Relaxed crystal structures

Pd5Hg2In (I4/mmm), relaxed in r2SCAN:
{"group": "I4/mmm", "cell": {"a": 4.236, "c": 14.922}, "sites": [["Pd", "2a", 0, 0, 0], ["Pd", "8g", 0, 0.5, 0.1217], ["Hg", "4e", 0, 0, 0.2475], ["In", "2b", 0, 0, 0.5]]}

ThPd5Ag2 (I4/mmm), relaxed in r2SCAN:
{"group": "I4/mmm", "cell": {"a": 4.212, "c": 15.53}, "sites": [["Th", "2a", 0, 0, 0], ["Pd", "2b", 0, 0, 0.5], ["Pd", "8g", 0, 0.5, 0.1282], ["Ag", "4e", 0, 0, 0.2517]]}

Pd5InAl2 (I4/mmm), relaxed in PBEsol:
{"group": "I4/mmm", "cell": {"a": 4.061, "c": 14.382}, "sites": [["Pd", "2a", 0, 0, 0], ["Pd", "8g", 0, 0.5, 0.1408], ["In", "2b", 0, 0, 0.5], ["Al", "4e", 0, 0, 0.2473]]}
